Relaxed structures: amorphous BeZrO3 on 4H-SiC

The learned potential PET-MAD made the insulator by melting and quenching. DFT then relaxed each cell, the stacks only partly.

A periodic stack with two interfaces, and hydrogen caps where the channel is cut (Be22C120H24O78Si120Zr22), relaxed in r2SCAN:
386
Lattice="9.2284 5.328 0 -9.2284 5.328 0 0 0 43.8152" pbc="T T T"
Si -6.177 5.28 -0.001
Si 6.132 5.315 0.036
Si 1.488 2.66 0.069
Si 1.505 7.99 0.063
C -1.553 4.441 0.543
C -3.101 1.791 0.566
C -0.031 1.766 0.64
C -4.631 4.41 0.622
C 4.597 4.412 0.616
C 7.66 4.427 0.638
C 1.516 4.458 0.623
C -6.196 7.072 0.614
C -3.119 7.105 0.556
C -0.038 7.106 0.629
C 3.047 7.08 0.627
C 1.492 9.774 0.608
Si -3.08 1.785 2.492
Si -0.006 1.77 2.517
Si -7.701 4.447 2.506
Si -4.615 4.43 2.505
Si -1.54 4.437 2.485
Si 1.534 4.449 2.514
Si 4.614 4.429 2.509
Si -6.158 7.094 2.511
Si -3.087 7.109 2.485
Si -0.007 7.102 2.52
Si 3.075 7.096 2.514
Si -1.541 9.762 2.514
C -1.538 0.888 3.142
C 1.538 0.888 3.142
C -6.152 3.552 3.142
C -3.076 3.552 3.142
C 0 3.552 3.142
C 3.076 3.552 3.142
C 6.152 3.552 3.142
C -4.614 6.216 3.142
C -1.538 6.216 3.142
C 1.538 6.216 3.142
C 4.614 6.216 3.142
C 0 8.88 3.142
Si -1.538 0.888 5.036
Si 1.538 0.888 5.036
Si -6.152 3.552 5.036
Si -3.076 3.552 5.036
Si 0 3.552 5.036
Si 3.076 3.552 5.036
Si 6.152 3.552 5.036
Si -4.614 6.216 5.036
Si -1.538 6.216 5.036
Si 1.538 6.216 5.036
Si 4.614 6.216 5.036
Si 0 8.88 5.036
C -3.076 1.776 5.666
C 0 1.776 5.666
C 3.076 1.776 5.666
C -7.69 4.44 5.666
C -4.614 4.44 5.666
C -1.538 4.44 5.666
C 1.538 4.44 5.666
C 4.614 4.44 5.666
C 7.69 4.44 5.666
C -3.076 7.104 5.666
C 0 7.104 5.666
C 3.076 7.104 5.666
Si -3.076 1.776 7.554
Si 0 1.776 7.554
Si 3.076 1.776 7.554
Si -7.69 4.44 7.554
Si -4.614 4.44 7.554
Si -1.538 4.44 7.554
Si 1.538 4.44 7.554
Si 4.614 4.44 7.554
Si 7.69 4.44 7.554
Si -3.076 7.104 7.554
Si 0 7.104 7.554
Si 3.076 7.104 7.554
C 0 0 8.178
C -4.614 2.664 8.178
C -1.538 2.664 8.178
C 1.538 2.664 8.178
C 4.614 2.664 8.178
C -6.152 5.328 8.178
C -3.076 5.328 8.178
C 0 5.328 8.178
C 3.076 5.328 8.178
C 6.152 5.328 8.178
C -1.538 7.992 8.178
C 1.538 7.992 8.178
Si 0 0 10.071
Si -4.614 2.664 10.071
Si -1.538 2.664 10.071
Si 1.538 2.664 10.071
Si 4.614 2.664 10.071
Si -6.152 5.328 10.071
Si -3.076 5.328 10.071
Si 0 5.328 10.071
Si 3.076 5.328 10.071
Si 6.152 5.328 10.071
Si -1.538 7.992 10.071
Si 1.538 7.992 10.071
C -3.076 1.776 10.702
C 0 1.776 10.702
C 3.076 1.776 10.702
C -7.69 4.44 10.702
C -4.614 4.44 10.702
C -1.538 4.44 10.702
C 1.538 4.44 10.702
C 4.614 4.44 10.702
C 7.69 4.44 10.702
C -3.076 7.104 10.702
C 0 7.104 10.702
C 3.076 7.104 10.702
H -3.076 1.776 11.772
H 0 1.776 11.772
H 3.076 1.776 11.772
H -7.69 4.44 11.772
H -4.614 4.44 11.772
H -1.538 4.44 11.772
H 1.538 4.44 11.772
H 4.614 4.44 11.772
H 7.69 4.44 11.772
H -3.076 7.104 11.772
H 0 7.104 11.772
H 3.076 7.104 11.772
H -3.076 1.776 15.632
H 0 1.776 15.632
H 3.076 1.776 15.632
H -7.69 4.44 15.632
H -4.614 4.44 15.632
H -1.538 4.44 15.632
H 1.538 4.44 15.632
H 4.614 4.44 15.632
H 7.69 4.44 15.632
H -3.076 7.104 15.632
H 0 7.104 15.632
H 3.076 7.104 15.632
C -3.076 1.776 16.702
C 0 1.776 16.702
C 3.076 1.776 16.702
C -7.69 4.44 16.702
C -4.614 4.44 16.702
C -1.538 4.44 16.702
C 1.538 4.44 16.702
C 4.614 4.44 16.702
C 7.69 4.44 16.702
C -3.076 7.104 16.702
C 0 7.104 16.702
C 3.076 7.104 16.702
Si 0 0 17.333
Si -4.614 2.664 17.333
Si -1.538 2.664 17.333
Si 1.538 2.664 17.333
Si 4.614 2.664 17.333
Si -6.152 5.328 17.333
Si -3.076 5.328 17.333
Si 0 5.328 17.333
Si 3.076 5.328 17.333
Si 6.152 5.328 17.333
Si -1.538 7.992 17.333
Si 1.538 7.992 17.333
C 0 0 19.227
C -4.614 2.664 19.227
C -1.538 2.664 19.227
C 1.538 2.664 19.227
C 4.614 2.664 19.227
C -6.152 5.328 19.227
C -3.076 5.328 19.227
C 0 5.328 19.227
C 3.076 5.328 19.227
C 6.152 5.328 19.227
C -1.538 7.992 19.227
C 1.538 7.992 19.227
Si -3.076 1.776 19.85
Si 0 1.776 19.85
Si 3.076 1.776 19.85
Si -7.69 4.44 19.85
Si -4.614 4.44 19.85
Si -1.538 4.44 19.85
Si 1.538 4.44 19.85
Si 4.614 4.44 19.85
Si 7.69 4.44 19.85
Si -3.076 7.104 19.85
Si 0 7.104 19.85
Si 3.076 7.104 19.85
C -3.076 1.776 21.738
C 0 1.776 21.738
C 3.076 1.776 21.738
C -7.69 4.44 21.738
C -4.614 4.44 21.738
C -1.538 4.44 21.738
C 1.538 4.44 21.738
C 4.614 4.44 21.738
C 7.69 4.44 21.738
C -3.076 7.104 21.738
C 0 7.104 21.738
C 3.076 7.104 21.738
Si -1.538 0.888 22.369
Si 1.538 0.888 22.369
Si -6.152 3.552 22.369
Si -3.076 3.552 22.369
Si 0 3.552 22.369
Si 3.076 3.552 22.369
Si 6.152 3.552 22.369
Si -4.614 6.216 22.369
Si -1.538 6.216 22.369
Si 1.538 6.216 22.369
Si 4.614 6.216 22.369
Si 0 8.88 22.369
C -1.538 0.888 24.262
C 1.538 0.888 24.262
C -6.152 3.552 24.262
C -3.076 3.552 24.262
C 0 3.552 24.262
C 3.076 3.552 24.262
C 6.152 3.552 24.262
C -4.614 6.216 24.262
C -1.538 6.216 24.262
C 1.538 6.216 24.262
C 4.614 6.216 24.262
C 0 8.88 24.262
Si -3.076 1.776 24.903
Si 0.01 1.778 24.916
Si 3.084 1.78 24.899
Si -4.608 4.441 24.915
Si -1.531 4.434 24.908
Si 1.532 4.438 24.894
Si 4.618 4.446 24.889
Si -3.069 7.104 24.877
Si 0.009 7.109 24.91
Si 3.077 7.106 24.899
Si -1.531 9.768 24.89
Si 1.539 9.766 24.89
C -3.036 7.112 26.746
C -3.058 1.783 26.799
C 0.045 1.783 26.833
C -7.675 4.448 26.77
C -1.505 4.433 26.81
C 1.54 4.444 26.778
C -4.585 4.454 26.84
C 4.636 4.464 26.781
C -6.106 7.124 26.818
C 0.037 7.129 26.833
C 3.093 7.114 26.779
C -1.507 9.779 26.775
Si -1.515 2.647 27.449
Si 1.583 2.695 27.449
Si -9.198 5.326 27.437
Si -6.154 5.327 27.397
Si -3.021 5.347 27.419
Si 0.03 5.342 27.434
Si 3.075 5.338 27.398
Si 6.187 5.339 27.393
Si -4.533 8.026 27.362
Si -1.515 8.014 27.399
Si 1.594 8.025 27.448
Si -4.596 2.655 27.45
O 6.297 5.185 29.038
O 2.922 5.304 28.999
O -6.303 5.387 29.046
O -2.767 5.501 29.035
O -4.354 8.08 29.045
O -1.541 2.483 29.068
O 1.781 2.774 29.116
O -0.001 5.465 29.103
O -1.63 7.959 29.067
O 4.543 7.95 29.069
O 1.775 8.188 29.112
O 0.037 10.582 29.082
Be -1.285 6.373 29.624
Be 6.266 3.642 29.662
Be 3.236 8.099 29.797
Zr -5.856 7.069 30.127
Zr 1.695 4.678 30.49
Be -3.084 5.739 30.509
Zr -1.979 1.243 30.561
Zr 1.09 9.77 30.646
O -1.794 6.264 31.125
O 6.244 4.024 31.221
O -4.427 5.913 31.159
O 3.036 8.7 31.247
O 3.177 5.875 31.442
O 3.359 3.295 31.472
O 8.511 5.299 31.591
O -7.019 6.017 31.625
O 0.733 5.874 31.739
O -1.633 2.823 31.858
O 0.932 3.237 31.942
O 0.521 8.341 31.924
O 5.737 6.67 31.991
Be -1.623 9.42 32.004
Zr 4.711 4.942 32.364
Be -0.472 3.55 32.472
Zr -5.268 4.692 32.588
Zr 2.171 7.147 32.73
Be -2.776 2.534 32.92
Zr -0.882 6.667 32.893
Zr 2.309 2.357 33.183
O -1.675 8.538 33.255
O -3.596 3.938 33.456
O -0.743 4.57 33.656
O 4.226 3.404 33.91
O 3.697 6.047 33.926
O 2.902 8.749 33.857
O -5.925 6.002 34.04
O 0.786 6.58 34.207
O 6.224 5.114 34.311
O 0.626 1.866 34.469
O -2.239 2.143 34.475
O 1.83 4.044 34.546
Be 0.545 5.08 34.548
O -2.358 6.443 34.505
Be 3.299 4.676 34.735
Zr -3.037 8.362 34.79
Zr 8.325 5.814 35.023
Zr -2.363 4.33 35.249
Be 0.752 3.144 35.319
O 0.917 10.013 35.5
Zr -6.223 4.519 35.589
Zr 5.158 6.567 35.617
O -1.524 9.209 36.002
O -0.14 4.173 36.057
O 3.921 4.968 36.1
O -4.259 5.235 36.135
O 3.734 7.971 36.353
O -2.836 2.908 36.738
O -0.652 0.951 36.937
O -3.818 8.249 36.91
Be 4.072 3.841 37.105
Be 6.628 4.093 37.25
O 6.081 5.612 37.173
O -1.774 5.531 37.286
Zr 0.214 9.519 37.411
Be -0.355 4.892 37.459
O -6.72 4.695 37.62
Zr -3.52 6.168 37.812
O 1.194 7.777 37.839
O 2.861 3.602 37.971
Zr -2.111 1.805 38.291
Zr 3.361 8.065 38.373
O -1.647 9.072 38.456
O 0.59 5.278 38.663
Be 2.196 4.848 38.888
Be 0.631 6.816 38.91
O -4.285 4.892 39.138
Be -7.043 5.298 39.103
Be 2.669 2.704 39.175
O 5.183 7.49 39.172
O -0.79 3.006 39.312
O 3.004 6.206 39.29
O 0.636 10.261 39.286
O -6.302 6.6 39.579
O -3.249 7.181 39.743
O 5.018 4.285 39.999
O 7.074 5.937 40.091
O 0.12 7.649 40.126
Be 0.984 8.967 40.062
O 2.578 9.025 40.09
O 2.085 3.767 40.196
Zr -2.367 8.982 40.312
Zr 4.743 6.11 40.633
Zr -4.597 6.006 40.794
Zr 0.098 3.729 40.866
Be -1.538 0.896 41.549
Be 2.894 3.598 41.626
Be 0.04 7.248 41.623
Be 2.903 8.788 41.634
O -1.353 2.559 42.086
O 4.239 2.583 42.097
O -3.252 5.36 42.14
O 8.917 5.423 42.149
O -0.001 5.526 42.084
O 4.267 7.885 42.1
O -1.4 7.978 42.133
O 1.496 2.854 42.249
O -6.088 5.038 42.178
O 3.211 5.12 42.152
O 6.209 5.416 42.209
O 1.481 8.001 42.23
Si 4.534 2.637 43.754
Si -1.53 2.654 43.763
Si -3.123 5.317 43.762
Si 3.077 5.308 43.795
Si 9.163 5.331 43.752
Si -0.013 5.358 43.789
Si -1.569 8.002 43.788
Si 4.551 7.969 43.757

A periodic stack with two interfaces, and hydrogen caps where the channel is cut (Be22C120H24O78Si120Zr22), relaxed in r2SCAN:
386
Lattice="9.2284 5.328 0 -9.2284 5.328 0 0 0 44.6368" pbc="T T T"
Si -0.024 0.037 0.042
Si 1.528 2.662 0.008
Si -6.166 5.337 -0.002
Si -1.522 7.977 0.046
Si 1.53 8.008 0.009
C -3.074 1.776 0.563
C 3.077 1.784 0.598
C -4.614 4.445 0.614
C 1.558 4.429 0.626
C 4.622 4.428 0.594
C -7.71 4.463 0.626
C -1.504 4.455 0.581
C -3.078 7.09 0.615
C 0.015 7.095 0.616
C 3.084 7.107 0.605
C -0.005 1.802 0.653
C -1.53 9.764 0.653
Si -3.077 1.776 2.495
Si -0.001 1.785 2.528
Si 3.077 1.779 2.505
Si -7.697 4.444 2.513
Si -4.615 4.439 2.506
Si -1.526 4.443 2.49
Si 1.54 4.436 2.505
Si 4.615 4.435 2.5
Si -3.079 7.098 2.509
Si 0.004 7.098 2.505
Si 3.079 7.104 2.503
Si -1.535 9.766 2.526
C -1.538 0.888 3.142
C 1.538 0.888 3.142
C -6.152 3.552 3.142
C -3.076 3.552 3.142
C 0 3.552 3.142
C 3.076 3.552 3.142
C 6.152 3.552 3.142
C -4.614 6.216 3.142
C -1.538 6.216 3.142
C 1.538 6.216 3.142
C 4.614 6.216 3.142
C 0 8.88 3.142
Si -1.538 0.888 5.036
Si 1.538 0.888 5.036
Si -6.152 3.552 5.036
Si -3.076 3.552 5.036
Si 0 3.552 5.036
Si 3.076 3.552 5.036
Si 6.152 3.552 5.036
Si -4.614 6.216 5.036
Si -1.538 6.216 5.036
Si 1.538 6.216 5.036
Si 4.614 6.216 5.036
Si 0 8.88 5.036
C -3.076 1.776 5.666
C 0 1.776 5.666
C 3.076 1.776 5.666
C -7.69 4.44 5.666
C -4.614 4.44 5.666
C -1.538 4.44 5.666
C 1.538 4.44 5.666
C 4.614 4.44 5.666
C 7.69 4.44 5.666
C -3.076 7.104 5.666
C 0 7.104 5.666
C 3.076 7.104 5.666
Si -3.076 1.776 7.554
Si 0 1.776 7.554
Si 3.076 1.776 7.554
Si -7.69 4.44 7.554
Si -4.614 4.44 7.554
Si -1.538 4.44 7.554
Si 1.538 4.44 7.554
Si 4.614 4.44 7.554
Si 7.69 4.44 7.554
Si -3.076 7.104 7.554
Si 0 7.104 7.554
Si 3.076 7.104 7.554
C 0 0 8.178
C -4.614 2.664 8.178
C -1.538 2.664 8.178
C 1.538 2.664 8.178
C 4.614 2.664 8.178
C -6.152 5.328 8.178
C -3.076 5.328 8.178
C 0 5.328 8.178
C 3.076 5.328 8.178
C 6.152 5.328 8.178
C -1.538 7.992 8.178
C 1.538 7.992 8.178
Si 0 0 10.071
Si -4.614 2.664 10.071
Si -1.538 2.664 10.071
Si 1.538 2.664 10.071
Si 4.614 2.664 10.071
Si -6.152 5.328 10.071
Si -3.076 5.328 10.071
Si 0 5.328 10.071
Si 3.076 5.328 10.071
Si 6.152 5.328 10.071
Si -1.538 7.992 10.071
Si 1.538 7.992 10.071
C -3.076 1.776 10.702
C 0 1.776 10.702
C 3.076 1.776 10.702
C -7.69 4.44 10.702
C -4.614 4.44 10.702
C -1.538 4.44 10.702
C 1.538 4.44 10.702
C 4.614 4.44 10.702
C 7.69 4.44 10.702
C -3.076 7.104 10.702
C 0 7.104 10.702
C 3.076 7.104 10.702
H -3.076 1.776 11.772
H 0 1.776 11.772
H 3.076 1.776 11.772
H -7.69 4.44 11.772
H -4.614 4.44 11.772
H -1.538 4.44 11.772
H 1.538 4.44 11.772
H 4.614 4.44 11.772
H 7.69 4.44 11.772
H -3.076 7.104 11.772
H 0 7.104 11.772
H 3.076 7.104 11.772
H -3.076 1.776 15.632
H 0 1.776 15.632
H 3.076 1.776 15.632
H -7.69 4.44 15.632
H -4.614 4.44 15.632
H -1.538 4.44 15.632
H 1.538 4.44 15.632
H 4.614 4.44 15.632
H 7.69 4.44 15.632
H -3.076 7.104 15.632
H 0 7.104 15.632
H 3.076 7.104 15.632
C -3.076 1.776 16.702
C 0 1.776 16.702
C 3.076 1.776 16.702
C -7.69 4.44 16.702
C -4.614 4.44 16.702
C -1.538 4.44 16.702
C 1.538 4.44 16.702
C 4.614 4.44 16.702
C 7.69 4.44 16.702
C -3.076 7.104 16.702
C 0 7.104 16.702
C 3.076 7.104 16.702
Si 0 0 17.333
Si -4.614 2.664 17.333
Si -1.538 2.664 17.333
Si 1.538 2.664 17.333
Si 4.614 2.664 17.333
Si -6.152 5.328 17.333
Si -3.076 5.328 17.333
Si 0 5.328 17.333
Si 3.076 5.328 17.333
Si 6.152 5.328 17.333
Si -1.538 7.992 17.333
Si 1.538 7.992 17.333
C 0 0 19.227
C -4.614 2.664 19.227
C -1.538 2.664 19.227
C 1.538 2.664 19.227
C 4.614 2.664 19.227
C -6.152 5.328 19.227
C -3.076 5.328 19.227
C 0 5.328 19.227
C 3.076 5.328 19.227
C 6.152 5.328 19.227
C -1.538 7.992 19.227
C 1.538 7.992 19.227
Si -3.076 1.776 19.85
Si 0 1.776 19.85
Si 3.076 1.776 19.85
Si -7.69 4.44 19.85
Si -4.614 4.44 19.85
Si -1.538 4.44 19.85
Si 1.538 4.44 19.85
Si 4.614 4.44 19.85
Si 7.69 4.44 19.85
Si -3.076 7.104 19.85
Si 0 7.104 19.85
Si 3.076 7.104 19.85
C -3.076 1.776 21.738
C 0 1.776 21.738
C 3.076 1.776 21.738
C -7.69 4.44 21.738
C -4.614 4.44 21.738
C -1.538 4.44 21.738
C 1.538 4.44 21.738
C 4.614 4.44 21.738
C 7.69 4.44 21.738
C -3.076 7.104 21.738
C 0 7.104 21.738
C 3.076 7.104 21.738
Si -1.538 0.888 22.368
Si 1.538 0.888 22.368
Si -6.152 3.552 22.368
Si -3.076 3.552 22.368
Si 0 3.552 22.368
Si 3.076 3.552 22.368
Si 6.152 3.552 22.368
Si -4.614 6.216 22.368
Si -1.538 6.216 22.368
Si 1.538 6.216 22.368
Si 4.614 6.216 22.368
Si 0 8.88 22.368
C -1.538 0.888 24.262
C 1.538 0.888 24.262
C -6.152 3.552 24.262
C -3.076 3.552 24.262
C 0 3.552 24.262
C 3.076 3.552 24.262
C 6.152 3.552 24.262
C -4.614 6.216 24.262
C -1.538 6.216 24.262
C 1.538 6.216 24.262
C 4.614 6.216 24.262
C 0 8.88 24.262
Si -3.076 1.776 24.883
Si 0.012 1.772 24.898
Si -7.687 4.44 24.885
Si -4.628 4.438 24.881
Si -1.536 4.435 24.883
Si 1.526 4.446 24.908
Si 4.605 4.433 24.929
Si 7.689 4.444 24.884
Si -6.145 7.101 24.907
Si -3.076 7.102 24.897
Si -0.002 7.106 24.922
Si 3.078 7.101 24.884
C -3.078 1.779 26.756
C 0.044 1.764 26.789
C -4.666 4.43 26.765
C -1.555 4.42 26.754
C 1.49 4.463 26.817
C 7.678 4.456 26.753
C -6.132 7.102 26.815
C -3.071 7.081 26.792
C 3.076 7.099 26.76
C 1.538 9.765 26.767
C 4.579 4.423 26.883
C -0.011 7.119 26.873
Si -3.116 5.272 27.329
Si -1.514 2.629 27.39
Si 1.568 2.691 27.419
Si -6.187 5.329 27.439
Si 6.139 5.347 27.398
Si -1.573 8.032 27.427
Si 1.564 8.013 27.406
Si 4.619 7.979 27.367
Si 0.009 10.636 27.382
Si -0.081 5.322 27.459
Si 3.014 5.353 27.454
Si -4.581 7.946 27.492
O -3.194 5.06 28.949
O -1.426 2.507 28.962
O 1.827 2.857 29.041
O 6.21 5.377 29.024
O 4.548 7.971 29.031
O 1.822 8.081 29.049
O -1.771 8.202 29.047
O 0.041 10.455 29.026
O -0.305 5.28 29.142
O -6.304 5.408 29.117
O 2.796 5.619 29.089
O -4.456 7.729 29.176
Be 3.158 7.141 29.605
Be -3.901 3.821 29.883
Be -1.896 5.239 29.902
Be -2.961 7.737 30
Zr 7.68 4.926 30.246
Zr 2.998 1.815 30.373
Be -1.267 2.809 30.433
Zr 1.239 4.837 30.613
Zr 1.836 9.382 30.723
O -2.303 3.964 30.819
O -2.321 6.467 30.911
O 0.214 3.221 31.099
O 2.928 7.291 31.139
O -4.864 4.127 31.154
O -2.912 8.895 31.236
O -1.47 1.353 31.322
O -7.745 6.13 31.289
O -0.112 9.015 31.349
O 2.986 3.753 31.353
Be 0.248 1.781 31.826
O 0.34 6.087 31.883
O -4.92 6.729 32.065
Zr -3.329 5 32.328
Zr 4.679 3.884 32.427
Zr -1.111 7.453 32.355
Zr 4.01 7.9 32.74
O 2.248 9.177 32.748
Be -1.767 2.06 32.772
O -3.128 2.848 33.005
O 4.412 5.751 33.138
O -0.302 1.898 33.33
Be -5.665 6.048 33.332
O -2.148 6.091 33.59
O -2.089 8.931 33.832
Be 1.18 9.232 33.788
O -4.822 4.76 33.875
O 2.418 1.507 33.996
Be 0.827 1.332 34.24
O 4.472 3.154 34.243
O 0.268 7.977 34.153
O -8.719 5.041 34.622
Be 3.955 5.872 34.743
Be -0.789 9.258 34.698
O 3.517 7.515 34.814
O 2.479 4.906 34.99
Be -2.203 5.837 35.187
Zr 1.064 6.363 35.25
Zr 2.779 2.894 35.469
Zr 5.996 3.561 35.635
O -0.606 5.428 35.656
O 0.819 2.086 35.81
O -2.782 4.375 35.803
O 4.981 5.407 35.882
Zr -4.716 3.824 35.95
O -2.901 6.952 36.083
O -1.341 9.597 36.16
Be -1.362 4.35 36.46
Zr -0.005 0.465 36.646
O -5.4 5.565 36.593
O 4.234 2.78 36.804
O 1.45 7.07 36.929
Be -4.194 6.642 37.005
O -3.693 2.303 37.225
Be 4.783 6.213 37.181
O -1.003 3.789 37.843
O -7.939 5.479 38.022
O 3.215 8.769 37.981
O -1.258 0.886 38.271
O 4.097 5.796 38.481
O -3.909 5.938 38.473
Zr -2.401 2.483 38.703
Zr -5.839 5.3 38.844
Zr 1.629 7.719 38.82
Be -0.739 4.782 39.044
O -0.205 8.576 39.098
O -0.01 6.092 39.169
Be -0.92 7.273 39.509
Be -2.964 5.786 39.644
Zr -0.013 10.639 39.813
O -2.084 4.403 39.954
O -6.288 6.913 40.045
O -7.402 4.38 40.22
O -2.303 7.084 40.224
Zr 4.113 5.796 40.373
O 5.841 7.205 40.394
O 2.703 7.244 40.53
O -4.677 4.422 40.633
O 4.694 3.875 40.717
O -0.077 1.653 40.819
O 2.151 4.577 40.833
O 7.637 4.595 40.965
Zr 2.971 2.875 41.459
Zr -2.863 8.436 41.634
Zr -3.065 3.646 41.716
Zr -6.343 3.693 41.808
Be 1.647 5.244 42.203
Be 7.666 5.315 42.331
Be -0.02 1.899 42.359
O -1.464 2.653 42.932
O -4.617 2.785 42.924
O 0.309 5.333 42.939
O -4.591 7.924 42.933
O -0.22 0.305 43.037
O 1.41 2.541 42.967
O -3.027 5.161 42.981
O 6.28 5.162 42.984
O -6.221 5.298 43.003
O 3.028 5.273 42.984
O 1.616 8.1 43.026
O -1.599 7.988 43.063
Si 0.065 5.336 44.541
Si -4.622 2.675 44.616
Si -1.523 2.684 44.619
Si -3.058 5.316 44.622
Si 3.083 5.323 44.618
Si 6.162 5.295 44.632
Si -4.605 7.971 44.607
